Relaxed structures from a DFT study of Zr on Ga's site at the antiphase boundary on (110) in GaP (F-43m); after sliding sideways from the ideal structure

They can include metastable forms, forms that only their symmetry keeps from distorting, and reference structures, such as a clean host or a free molecule. Many lattices were held, and may come from another functional. Learned potentials proposed many of the starting structures, and made any amorphous part.

A periodic cell with the fault and a point defect at one site (107 Ga, 108 P and 1 Zr atoms, charge +1), relaxed in r2SCAN:
216
Lattice="0 10.9329 0 -11.5961 0 0 0 0 34.8195" pbc="T T T"
Ga -9.662 2.942 0.935
Ga -5.797 2.932 0.935
Ga -1.933 2.942 0.935
P -7.726 4.3 0.924
P -3.869 4.3 0.924
P 0.001 4.305 0.932
Ga -9.659 8.409 0.94
Ga -5.797 8.415 0.933
Ga -1.936 8.409 0.94
P -7.731 9.776 0.928
P -3.864 9.776 0.928
P 0.001 9.773 0.929
Ga -7.724 0.2 2.848
Ga -3.872 0.2 2.847
Ga 0 0.226 2.826
Ga -7.712 5.676 2.828
Ga -3.884 5.676 2.828
Ga 0 5.675 2.845
P -9.655 1.574 2.894
P -5.798 1.57 2.893
P -1.941 1.574 2.894
P -9.652 7.025 2.879
P -1.944 7.025 2.879
P -5.798 7.057 2.883
P -0.001 9.66 4.701
Ga -5.799 2.947 4.822
Ga -9.635 3.015 4.777
Ga -1.962 3.015 4.776
P -7.704 4.344 4.767
P -3.894 4.344 4.767
P -0.001 4.327 4.779
Ga -9.602 8.359 4.832
Ga -5.799 8.412 4.833
Ga -1.996 8.359 4.832
P -7.725 9.784 4.782
P -3.872 9.784 4.782
Zr -0.001 0.275 6.644
Ga -7.672 0.048 6.815
Ga -3.926 0.048 6.815
P -5.799 1.514 6.762
P -9.477 1.642 6.773
P -2.121 1.642 6.773
Ga -7.718 5.54 6.805
Ga -3.88 5.54 6.805
Ga -0.001 5.548 6.8
P -9.653 6.947 6.768
P -1.945 6.947 6.767
P -5.799 6.973 6.764
P -9.648 2.624 8.733
P -5.799 2.578 8.7
P -1.951 2.623 8.733
Ga -7.703 4.035 8.681
Ga -3.895 4.035 8.681
Ga -0.001 4.03 8.662
P -9.647 8.025 8.694
P -5.8 8.045 8.697
P -1.953 8.025 8.693
Ga -0.002 9.398 8.66
Ga -7.729 9.459 8.675
Ga -3.87 9.459 8.675
Ga -9.661 1.129 10.636
Ga -5.8 1.132 10.627
Ga -1.938 1.129 10.636
Ga -9.658 6.595 10.635
Ga -5.8 6.618 10.64
Ga -1.941 6.595 10.635
P -0.002 10.705 10.644
P -0.002 5.247 10.675
P -7.72 5.251 10.69
P -3.879 5.251 10.689
P -7.731 10.706 10.671
P -3.868 10.706 10.671
P -9.666 2.52 12.554
P -5.8 2.516 12.554
P -1.934 2.521 12.555
Ga -7.729 3.882 12.606
Ga -3.87 3.882 12.606
Ga -0.002 3.886 12.6
P -9.665 7.991 12.551
P -5.8 7.997 12.562
P -1.934 7.991 12.551
Ga -7.734 9.356 12.604
Ga -3.866 9.356 12.604
Ga -0.002 9.354 12.591
Ga -9.666 1.155 14.506
Ga -5.8 1.153 14.506
Ga -1.933 1.155 14.506
P -7.733 5.257 14.515
P -3.866 5.257 14.515
P -0.002 5.257 14.512
Ga -9.666 6.621 14.502
Ga -5.8 6.62 14.505
Ga -1.933 6.621 14.502
P -7.734 10.725 14.516
P -3.865 10.725 14.516
P -0.002 10.724 14.507
P -9.665 2.524 16.437
P -5.799 2.524 16.436
P -1.933 2.524 16.437
Ga -7.732 3.889 16.443
Ga -3.866 3.89 16.443
Ga -0.001 3.89 16.442
P -9.665 7.989 16.435
P -5.799 7.989 16.437
P -1.934 7.989 16.435
Ga -7.732 9.355 16.442
Ga -3.866 9.355 16.442
Ga -0.001 9.355 16.437
Ga -9.665 1.156 18.38
Ga -5.799 1.156 18.38
Ga -1.933 1.156 18.38
P -7.732 5.259 18.359
P -3.866 5.259 18.359
P -0.001 5.259 18.359
Ga -9.665 6.623 18.38
Ga -5.799 6.623 18.381
Ga -1.933 6.623 18.38
P -7.732 10.725 18.359
P -3.866 10.725 18.359
P -0.001 10.725 18.355
P -9.664 2.524 20.318
P -5.799 2.525 20.319
P -1.933 2.524 20.318
Ga -7.731 3.889 20.281
Ga -3.866 3.889 20.281
Ga 0 3.889 20.281
P -9.664 7.991 20.318
P -5.798 7.991 20.319
P -1.933 7.991 20.318
Ga -7.731 9.356 20.281
Ga -3.866 9.356 20.281
Ga 0 9.355 20.279
P -7.731 5.248 22.198
P -3.865 5.248 22.198
P 0 5.248 22.198
P -7.731 10.715 22.199
P -3.865 10.715 22.199
P 0 10.715 22.197
Ga -9.664 1.139 22.253
Ga -5.798 1.139 22.253
Ga -1.933 1.139 22.253
Ga -9.663 6.606 22.253
Ga -5.798 6.605 22.254
Ga -1.933 6.606 22.253
P -9.663 2.594 24.168
P -5.798 2.594 24.168
P -1.932 2.593 24.168
Ga -7.731 4.009 24.208
Ga -3.865 4.009 24.208
Ga 0 4.009 24.208
P -9.663 8.06 24.168
P -5.798 8.06 24.169
P -1.932 8.06 24.168
Ga -7.73 9.476 24.208
Ga -3.865 9.476 24.208
Ga 0 9.476 24.207
Ga -7.73 0.09 26.05
Ga -3.865 0.089 26.05
Ga 0.001 0.089 26.05
Ga -7.73 5.556 26.05
Ga -3.865 5.556 26.05
P -9.663 1.505 26.091
P -5.797 1.505 26.091
P -1.932 1.505 26.091
Ga 0.001 5.556 26.05
P -9.663 6.972 26.091
P -5.797 6.972 26.091
P -1.932 6.972 26.091
Ga -9.662 2.959 28.004
Ga -5.797 2.959 28.004
Ga -1.931 2.959 28.004
Ga -9.662 8.427 28.004
Ga -5.797 8.426 28.004
Ga -1.932 8.427 28.004
P -11.595 4.317 28.062
P -7.73 4.317 28.061
P -3.864 4.317 28.061
P -11.595 9.784 28.062
P -7.73 9.784 28.062
P -3.864 9.784 28.062
P -9.662 1.575 29.943
P -5.797 1.575 29.942
P -1.931 1.575 29.943
P -9.662 7.042 29.942
P -5.797 7.042 29.942
P -1.931 7.041 29.942
Ga -11.595 0.211 29.978
Ga -7.729 0.21 29.978
Ga -3.864 0.211 29.978
Ga -11.595 5.677 29.977
Ga -7.729 5.677 29.976
Ga -3.864 5.677 29.976
Ga -9.662 2.945 31.878
Ga -5.796 2.944 31.878
Ga -1.931 2.946 31.878
P -11.595 4.309 31.903
P -7.729 4.308 31.902
P -3.864 4.308 31.902
Ga -9.662 8.409 31.879
Ga -5.797 8.409 31.878
Ga -1.932 8.409 31.879
P -11.595 9.772 31.904
P -7.73 9.772 31.902
P -3.864 9.773 31.902
Ga -7.731 0.209 33.817
Ga -3.864 0.21 33.816
Ga 0.001 0.212 33.816
P -9.662 1.576 33.823
P -5.797 1.572 33.822
P -1.932 1.576 33.823
Ga -11.595 5.675 33.82
Ga -7.729 5.676 33.818
Ga -3.865 5.676 33.818
P -9.663 7.042 33.827
P -5.797 7.043 33.825
P -1.931 7.042 33.827

A periodic cell with the fault and a point defect at one site (107 Ga, 108 P and 1 Zr atoms, charge +1), relaxed in r2SCAN:
216
Lattice="0 10.9329 0 -11.5961 0 0 0 0 34.8195" pbc="T T T"
Ga -9.672 2.972 0.946
Ga -1.93 2.972 0.946
P -0.003 4.345 0.948
Ga -5.801 8.45 0.933
P -7.738 9.802 0.936
P -3.864 9.801 0.936
Ga -5.801 2.993 0.959
P -7.746 4.351 0.954
P -3.856 4.351 0.954
Ga -9.679 8.446 0.975
Ga -1.923 8.446 0.976
P -0.003 9.824 1.042
Ga -7.729 0.227 2.853
Ga -3.872 0.227 2.854
P -9.666 1.584 2.887
P -5.8 1.59 2.888
P -1.935 1.585 2.887
Ga -0.002 5.735 2.85
Ga -7.744 5.75 2.853
Ga -3.856 5.751 2.852
P -5.801 7.085 2.878
Ga -0.002 0.214 3.035
P -9.688 7.122 2.955
P -1.913 7.123 2.956
Ga -9.635 3.037 4.729
Ga -1.966 3.037 4.729
P -7.701 4.358 4.749
P -3.899 4.359 4.748
Ga -5.8 2.957 4.809
P -0.003 4.339 4.754
Ga -5.8 8.425 4.82
P -7.729 9.788 4.773
P -3.87 9.788 4.773
Ga -9.728 8.524 4.91
Ga -1.871 8.525 4.91
P -0.001 10.003 5.167
P -9.465 1.603 6.658
P -2.135 1.603 6.659
P -9.651 6.948 6.743
P -1.947 6.948 6.742
Ga -7.669 0.042 6.788
Ga -3.931 0.042 6.788
P -5.8 1.509 6.753
Ga -7.722 5.548 6.767
Ga -3.876 5.548 6.766
Ga -0.001 5.554 6.762
P -5.799 6.972 6.752
Zr -0.002 0.62 7.515
P -9.645 2.574 8.642
P -1.953 2.575 8.643
Ga -7.685 4.038 8.642
Ga -3.914 4.039 8.643
Ga -0.001 4.015 8.602
Ga -0.001 9.157 8.571
P -5.799 2.564 8.687
P -9.601 7.943 8.704
P -1.997 7.943 8.704
P -5.799 8.034 8.687
Ga -7.73 9.449 8.651
Ga -3.868 9.448 8.651
P -0.001 10.71 10.502
Ga -9.635 1.115 10.602
Ga -5.799 1.119 10.616
Ga -1.964 1.115 10.602
P -0.001 5.193 10.648
Ga -9.647 6.531 10.634
Ga -1.951 6.531 10.633
Ga -5.8 6.593 10.618
P -7.71 5.203 10.681
P -3.888 5.204 10.681
P -7.722 10.682 10.656
P -3.876 10.681 10.656
P -9.665 2.496 12.529
P -1.934 2.496 12.53
P -9.665 7.968 12.519
P -5.799 7.97 12.546
P -1.931 7.969 12.518
Ga 0 9.332 12.508
P -5.799 2.481 12.555
Ga -7.721 3.849 12.602
Ga -3.877 3.85 12.601
Ga -0.001 3.857 12.585
Ga -7.73 9.332 12.589
Ga -3.867 9.332 12.589
P 0 10.698 14.445
Ga -9.664 1.13 14.483
Ga -5.798 1.124 14.506
Ga -1.933 1.13 14.483
P -7.736 5.241 14.499
P -3.861 5.241 14.499
P 0 5.237 14.493
Ga -9.67 6.61 14.487
Ga -5.798 6.601 14.496
Ga -1.927 6.61 14.487
P -7.734 10.698 14.504
P -3.863 10.698 14.504
P -9.666 2.505 16.416
P -5.798 2.509 16.426
P -1.931 2.505 16.416
Ga -7.734 3.875 16.432
Ga -3.863 3.875 16.432
Ga 0 3.874 16.429
P -9.666 7.973 16.421
P -5.798 7.972 16.427
P -1.931 7.973 16.421
Ga -7.732 9.337 16.437
Ga -3.865 9.337 16.437
Ga 0 9.341 16.403
P -7.733 5.245 18.35
P -3.864 5.245 18.35
P -0.001 5.244 18.347
P -7.731 10.713 18.35
P -3.866 10.713 18.35
P -0.001 10.711 18.329
Ga -9.665 1.144 18.369
Ga -5.798 1.147 18.376
Ga -1.933 1.144 18.369
Ga -9.666 6.61 18.373
Ga -5.799 6.609 18.376
Ga -1.931 6.61 18.373
P -9.665 2.514 20.309
P -5.799 2.517 20.314
P -1.933 2.514 20.309
Ga -7.733 3.881 20.279
Ga -3.865 3.881 20.279
Ga -0.001 3.881 20.278
P -9.665 7.983 20.31
P -5.799 7.982 20.313
P -1.933 7.983 20.31
Ga -7.732 9.349 20.279
Ga -3.867 9.349 20.279
Ga -0.001 9.35 20.267
P -7.734 5.245 22.196
P -3.866 5.245 22.196
P -0.002 5.245 22.194
P -7.732 10.711 22.196
P -3.867 10.711 22.196
P -0.002 10.71 22.19
Ga -9.665 1.136 22.253
Ga -5.8 1.137 22.256
Ga -1.934 1.136 22.253
Ga -9.666 6.605 22.254
Ga -5.8 6.603 22.255
Ga -1.933 6.605 22.254
P -9.667 2.595 24.168
P -5.8 2.597 24.17
P -1.934 2.595 24.168
Ga -7.734 4.013 24.212
Ga -3.866 4.013 24.212
Ga -0.002 4.013 24.211
P -9.666 8.063 24.17
P -5.8 8.062 24.169
P -1.935 8.063 24.17
Ga -7.733 9.48 24.212
Ga -3.868 9.48 24.212
Ga -0.002 9.481 24.212
Ga -7.733 0.099 26.055
Ga -3.868 0.098 26.055
Ga -0.002 0.097 26.062
P -9.666 1.515 26.097
P -5.8 1.517 26.098
P -1.935 1.515 26.097
Ga -7.734 5.564 26.056
Ga -3.866 5.564 26.056
Ga -0.002 5.565 26.055
P -9.666 6.983 26.098
P -5.801 6.981 26.096
P -1.934 6.983 26.098
Ga -9.668 2.974 28.013
Ga -5.801 2.976 28.015
Ga -1.934 2.974 28.013
Ga -9.666 8.441 28.017
Ga -5.801 8.44 28.012
Ga -1.935 8.441 28.017
P -7.735 4.334 28.072
P -3.866 4.334 28.072
P -0.003 4.335 28.071
P -7.733 9.8 28.07
P -3.869 9.8 28.07
P -0.003 9.8 28.082
Ga -7.733 0.23 29.989
Ga -3.869 0.23 29.989
Ga -0.003 0.227 30.009
P -9.668 1.594 29.954
P -5.801 1.597 29.955
P -1.935 1.594 29.954
Ga -7.736 5.698 29.991
Ga -3.867 5.698 29.99
Ga -0.003 5.7 29.989
P -9.667 7.066 29.961
P -5.801 7.061 29.952
P -1.935 7.066 29.961
Ga -9.67 2.966 31.89
Ga -5.801 2.971 31.893
Ga -1.933 2.966 31.89
P -7.737 4.333 31.918
P -3.865 4.333 31.918
P -0.003 4.334 31.915
Ga -9.669 8.437 31.905
Ga -5.802 8.434 31.889
Ga -1.935 8.437 31.905
P -7.733 9.801 31.917
P -3.87 9.801 31.918
P -0.004 9.804 31.953
Ga -7.733 0.244 33.834
Ga -3.87 0.244 33.834
P -9.669 1.604 33.839
P -5.801 1.616 33.846
P -1.934 1.604 33.839
Ga -7.74 5.706 33.835
Ga -3.863 5.706 33.835
Ga -0.003 5.705 33.833
P -5.801 7.066 33.833
Ga -0.003 0.235 33.892
P -9.671 7.076 33.855
P -1.931 7.076 33.856

A periodic cell with the fault and a point defect at one site (107 Ga, 108 P and 1 Zr atoms, charge +1), relaxed in r2SCAN:
216
Lattice="0 10.9329 0 -11.5961 0 0 0 0 34.8195" pbc="T T T"
Ga -5.794 2.939 0.937
Ga -1.939 2.939 0.937
Ga -9.664 2.962 0.876
P -7.726 4.31 0.917
P -3.867 4.308 0.928
P -0.007 4.31 0.918
Ga -9.665 8.414 0.929
Ga -5.785 8.41 0.922
Ga -1.947 8.411 0.922
P -7.723 9.766 0.909
P -3.867 9.786 0.919
P -0.009 9.766 0.91
Ga -7.696 0.169 2.836
Ga -0.034 0.171 2.837
P -9.663 1.526 2.798
Ga -7.719 5.722 2.797
Ga -3.866 5.674 2.843
Ga -0.013 5.721 2.798
Ga -3.866 0.194 2.853
P -5.794 1.572 2.892
P -1.937 1.572 2.892
P -9.664 7.059 2.888
P -5.784 7.063 2.883
P -1.948 7.063 2.883
Ga -5.757 2.934 4.836
Ga -1.973 2.935 4.836
P -3.865 4.329 4.782
P -7.639 4.394 4.759
P -0.091 4.394 4.76
Ga -9.663 8.42 4.839
Ga -5.798 8.418 4.841
Ga -1.932 8.418 4.841
P -11.594 9.782 4.787
P -7.733 9.782 4.787
P -3.865 9.78 4.788
Zr -9.662 2.918 4.896
Ga -7.68 0.037 6.827
Ga -0.051 0.037 6.827
Ga -3.865 0.077 6.806
P -5.793 1.506 6.768
P -1.937 1.506 6.768
Ga -3.865 5.542 6.814
Ga -7.725 5.562 6.84
Ga -0.005 5.562 6.841
P -9.662 6.974 6.763
P -5.791 6.972 6.773
P -1.938 6.972 6.773
P -9.663 1.408 6.952
P -5.794 2.584 8.697
P -1.934 2.584 8.697
Ga -7.725 3.997 8.68
Ga -3.864 4.005 8.663
Ga -0.003 3.997 8.68
P -5.783 8.043 8.705
P -1.945 8.042 8.706
P -9.662 8.053 8.692
Ga -7.714 9.447 8.687
Ga -0.013 9.447 8.687
Ga -3.863 9.478 8.664
P -9.662 2.584 8.794
Ga -5.794 1.135 10.628
Ga -1.933 1.135 10.628
Ga -9.661 6.603 10.626
Ga -5.789 6.597 10.633
Ga -1.938 6.597 10.634
Ga -9.662 1.125 10.692
P -7.727 5.246 10.676
P -3.863 5.233 10.674
P 0 5.246 10.676
P -7.726 10.707 10.677
P -3.864 10.71 10.672
P -0.001 10.707 10.678
P -9.661 2.525 12.591
P -5.796 2.519 12.554
P -1.929 2.519 12.554
Ga -7.726 3.887 12.605
Ga -3.863 3.881 12.602
Ga 0 3.887 12.605
P -9.661 7.987 12.552
P -5.792 7.986 12.556
P -1.933 7.986 12.556
Ga -7.725 9.347 12.603
Ga 0 9.347 12.603
Ga -3.863 9.353 12.6
Ga -9.661 1.15 14.526
Ga -5.797 1.152 14.503
Ga -1.929 1.152 14.503
P -11.595 5.258 14.516
P -7.727 5.258 14.516
P -3.863 5.254 14.514
Ga -9.661 6.62 14.503
Ga -5.794 6.619 14.505
Ga -1.932 6.619 14.505
P -11.594 10.72 14.516
P -7.728 10.72 14.515
P -3.863 10.723 14.513
P -9.661 2.524 16.449
P -5.796 2.522 16.435
P -1.93 2.522 16.435
Ga -11.595 3.888 16.442
Ga -7.728 3.888 16.442
Ga -3.863 3.887 16.441
P -9.662 7.989 16.435
P -5.795 7.989 16.436
P -1.932 7.989 16.437
Ga -7.728 9.352 16.442
Ga -3.864 9.355 16.44
Ga 0.001 9.352 16.442
Ga -9.662 1.154 18.386
Ga -5.797 1.156 18.378
Ga -1.931 1.155 18.378
P -7.729 5.259 18.358
P -3.864 5.258 18.357
P 0.001 5.259 18.358
Ga -9.662 6.622 18.378
Ga -5.796 6.622 18.379
Ga -1.933 6.622 18.379
P -7.73 10.725 18.358
P -3.864 10.726 18.357
P 0.001 10.724 18.358
P -9.664 2.526 20.32
P -5.798 2.525 20.316
P -1.933 2.525 20.316
Ga -7.731 3.89 20.279
Ga -3.865 3.889 20.279
Ga 0 3.89 20.279
P -9.663 7.992 20.316
P -5.798 7.992 20.316
P -1.933 7.992 20.316
Ga -7.73 9.355 20.279
Ga -3.865 9.356 20.278
Ga 0 9.355 20.279
Ga -5.799 1.141 22.249
Ga -1.933 1.141 22.25
P -7.731 5.251 22.195
P -3.866 5.25 22.195
P -0.001 5.251 22.195
Ga -9.664 6.607 22.249
Ga -5.799 6.607 22.25
Ga -1.934 6.607 22.25
P -7.732 10.716 22.195
P -3.866 10.717 22.194
P -0.001 10.716 22.195
Ga -9.664 1.14 22.252
P -9.665 2.596 24.164
P -5.8 2.596 24.164
P -1.934 2.596 24.164
Ga -7.732 4.011 24.202
Ga -3.867 4.011 24.202
Ga -0.002 4.011 24.202
P -9.665 8.062 24.164
P -5.799 8.062 24.164
P -1.935 8.062 24.164
Ga -7.732 9.477 24.202
Ga -3.867 9.478 24.202
Ga -0.002 9.477 24.203
Ga -7.732 0.092 26.044
Ga -3.867 0.092 26.044
Ga -0.002 0.092 26.044
Ga -7.732 5.559 26.043
Ga -3.867 5.558 26.044
Ga -0.002 5.558 26.043
P -9.665 1.508 26.085
P -5.8 1.508 26.086
P -1.935 1.508 26.086
P -9.665 6.974 26.086
P -5.8 6.974 26.085
P -1.935 6.974 26.086
Ga -9.665 2.963 27.993
Ga -5.8 2.962 27.997
Ga -1.935 2.962 27.997
Ga -9.665 8.429 27.997
Ga -5.799 8.428 27.996
Ga -1.935 8.428 27.996
P -7.733 4.32 28.054
P -3.867 4.319 28.056
P -0.002 4.32 28.055
P -7.732 9.785 28.054
P -3.867 9.786 28.055
P -0.002 9.785 28.054
P -9.665 1.574 29.926
P -5.8 1.577 29.935
P -1.934 1.576 29.935
P -9.665 7.045 29.935
P -5.799 7.044 29.934
P -1.935 7.044 29.934
Ga -7.732 0.211 29.968
Ga -3.867 0.213 29.97
Ga -0.003 0.211 29.969
Ga -7.732 5.681 29.967
Ga -3.867 5.679 29.97
Ga -0.002 5.681 29.968
Ga -9.665 2.948 31.853
Ga -5.8 2.946 31.869
Ga -1.934 2.946 31.869
P -7.732 4.31 31.89
P -3.867 4.307 31.894
P -0.002 4.31 31.891
Ga -9.665 8.412 31.872
Ga -5.798 8.412 31.87
Ga -1.936 8.412 31.87
P -7.732 9.774 31.894
P -3.867 9.777 31.896
P -0.003 9.774 31.895
Ga -7.727 0.213 33.806
Ga -3.867 0.216 33.809
Ga -0.007 0.213 33.807
P -9.665 1.574 33.792
P -5.799 1.582 33.818
P -1.935 1.582 33.819
Ga -7.73 5.679 33.804
Ga -3.867 5.671 33.811
Ga -0.004 5.679 33.804
P -9.665 7.043 33.819
P -5.795 7.041 33.814
P -1.938 7.041 33.814

A periodic cell with the fault and a point defect at one site (107 Ga, 108 P and 1 Zr atoms, charge +1), relaxed in r2SCAN:
216
Lattice="0 10.9329 0 -11.5961 0 0 0 0 34.8195" pbc="T T T"
P 0 9.696 0.846
Ga -5.798 2.931 0.939
Ga -9.646 2.98 0.903
Ga -1.95 2.98 0.903
P -7.712 4.322 0.923
P -3.884 4.322 0.923
P 0 4.315 0.933
Ga -9.622 8.362 0.935
Ga -5.798 8.398 0.944
Ga -1.974 8.361 0.935
P -7.726 9.772 0.929
P -3.869 9.772 0.929
Zr -11.594 0.226 2.891
Ga -7.685 0.18 2.863
Ga -3.909 0.18 2.863
P -5.797 1.582 2.905
P -9.543 1.669 2.909
P -2.051 1.668 2.909
Ga -11.594 5.67 2.863
Ga -7.719 5.669 2.859
Ga -3.875 5.669 2.859
P -9.656 7.028 2.901
P -5.797 7.047 2.901
P -1.937 7.028 2.901
P -11.594 4.327 4.795
P -7.705 4.343 4.803
P -3.886 4.343 4.803
P -7.724 9.782 4.798
P -3.867 9.782 4.798
Ga -9.636 3.008 4.894
Ga -5.795 2.951 4.859
Ga -1.954 3.008 4.894
Ga -9.607 8.364 4.866
Ga -5.796 8.414 4.851
Ga -1.984 8.364 4.866
P -11.593 9.67 4.894
Ga -7.725 0.084 6.817
Ga -3.865 0.084 6.818
P -9.653 1.512 6.77
P -5.794 1.503 6.772
P -1.936 1.512 6.77
Ga -11.593 5.549 6.82
Ga -7.706 5.549 6.833
Ga -3.884 5.549 6.833
P -9.647 6.948 6.788
P -1.942 6.948 6.788
P -5.794 6.983 6.781
Ga -11.593 0.11 6.857
P -9.659 2.591 8.699
P -5.794 2.58 8.701
P -1.93 2.591 8.699
Ga -11.592 4.006 8.666
Ga -7.72 4 8.67
Ga -3.868 4 8.671
P -9.656 8.059 8.697
P -5.794 8.066 8.703
P -1.932 8.059 8.696
Ga -11.593 9.466 8.682
Ga -7.726 9.479 8.666
Ga -3.862 9.479 8.667
Ga -9.657 1.14 10.625
Ga -5.794 1.134 10.627
Ga -1.93 1.14 10.625
Ga -9.66 6.605 10.624
Ga -5.794 6.607 10.623
Ga -1.928 6.605 10.624
P -11.592 5.248 10.668
P -7.726 5.248 10.668
P -3.862 5.248 10.669
P -11.592 10.716 10.675
P -7.728 10.713 10.672
P -3.86 10.713 10.672
P -9.659 2.526 12.55
P -5.794 2.525 12.549
P -1.928 2.526 12.55
Ga -11.592 3.89 12.594
Ga -7.726 3.89 12.594
Ga -3.862 3.89 12.594
P -9.659 7.989 12.55
P -5.794 7.99 12.551
P -1.929 7.989 12.551
Ga -11.592 9.353 12.598
Ga -7.727 9.353 12.595
Ga -3.861 9.353 12.596
Ga -9.659 1.155 14.496
Ga -5.794 1.155 14.496
Ga -1.929 1.155 14.496
P -11.592 5.257 14.509
P -7.727 5.257 14.51
P -3.862 5.257 14.51
Ga -9.659 6.62 14.497
Ga -5.794 6.621 14.497
Ga -1.929 6.62 14.498
P -11.592 10.725 14.51
P -7.727 10.725 14.509
P -3.861 10.724 14.509
P -9.66 2.523 16.431
P -5.795 2.522 16.431
P -1.929 2.522 16.431
Ga -11.593 3.888 16.434
Ga -7.727 3.888 16.434
Ga -3.862 3.888 16.434
P -9.66 7.989 16.431
P -5.794 7.989 16.431
P -1.929 7.989 16.431
Ga -11.593 9.354 16.435
Ga -7.727 9.355 16.434
Ga -3.862 9.355 16.434
Ga -9.66 1.154 18.372
Ga -5.795 1.154 18.372
Ga -1.929 1.154 18.372
P -11.593 5.258 18.352
P -7.727 5.258 18.353
P -3.862 5.258 18.353
Ga -9.66 6.621 18.372
Ga -5.795 6.621 18.372
Ga -1.929 6.621 18.372
P -11.593 10.724 18.353
P -7.727 10.724 18.353
P -3.862 10.724 18.353
P -9.662 2.523 20.312
P -5.797 2.523 20.312
P -1.931 2.523 20.312
Ga -11.595 3.887 20.272
Ga -7.729 3.887 20.272
Ga -3.864 3.887 20.272
P -9.662 7.989 20.312
P -5.797 7.989 20.312
P -1.931 7.989 20.312
Ga -11.595 9.354 20.272
Ga -7.729 9.354 20.272
Ga -3.864 9.354 20.273
Ga -9.663 1.137 22.244
Ga -5.798 1.137 22.244
Ga -1.933 1.137 22.244
P -7.731 5.247 22.191
P -3.865 5.247 22.191
P 0 5.247 22.191
Ga -9.663 6.604 22.244
Ga -5.798 6.604 22.244
Ga -1.933 6.604 22.244
P -7.731 10.713 22.191
P -3.865 10.713 22.191
P 0 10.713 22.191
P -9.664 2.592 24.161
P -5.799 2.591 24.161
P -1.933 2.592 24.161
Ga -7.731 4.007 24.198
Ga -3.866 4.007 24.198
Ga 0 4.007 24.198
P -9.664 8.058 24.161
P -5.799 8.058 24.161
P -1.933 8.058 24.161
Ga -7.731 9.474 24.199
Ga -3.866 9.474 24.199
Ga 0 9.473 24.197
Ga -7.732 0.088 26.041
Ga -3.867 0.088 26.041
Ga -0.001 0.088 26.038
Ga -7.731 5.554 26.039
Ga -3.867 5.554 26.04
Ga -0.001 5.554 26.04
P -9.665 1.504 26.083
P -5.799 1.504 26.084
P -1.934 1.504 26.083
P -9.664 6.969 26.083
P -5.799 6.97 26.083
P -1.934 6.969 26.083
Ga -9.665 2.96 27.992
Ga -5.8 2.958 27.994
Ga -1.935 2.96 27.992
Ga -9.665 8.423 27.994
Ga -5.8 8.424 27.994
Ga -1.935 8.423 27.994
P -0.002 9.78 28.049
P -7.732 4.316 28.053
P -3.868 4.316 28.053
P -0.002 4.317 28.055
P -7.733 9.781 28.054
P -3.867 9.781 28.054
P -9.665 1.574 29.932
P -5.8 1.571 29.933
P -1.935 1.574 29.932
P -9.665 7.04 29.935
P -5.8 7.041 29.935
P -1.935 7.04 29.935
Ga -7.733 0.209 29.967
Ga -3.866 0.209 29.967
Ga -0.002 0.212 29.957
Ga -7.731 5.675 29.967
Ga -3.868 5.675 29.967
Ga -0.002 5.675 29.97
Ga -9.663 2.943 31.866
Ga -5.799 2.935 31.868
Ga -1.935 2.943 31.866
P -7.728 4.302 31.892
P -3.87 4.302 31.892
P -0.001 4.305 31.897
Ga -9.66 8.408 31.869
Ga -5.799 8.412 31.868
Ga -1.938 8.408 31.869
P -7.732 9.775 31.896
P -3.866 9.775 31.896
P -0.001 9.77 31.881
Ga -7.727 0.204 33.815
Ga -3.87 0.204 33.815
Ga -0.001 0.223 33.775
P -9.659 1.576 33.819
P -5.799 1.572 33.822
P -1.939 1.576 33.819
Ga -7.717 5.672 33.803
Ga -3.88 5.672 33.803
Ga 0 5.672 33.814
P -9.655 7.027 33.809
P -1.942 7.027 33.809
P -5.799 7.051 33.816
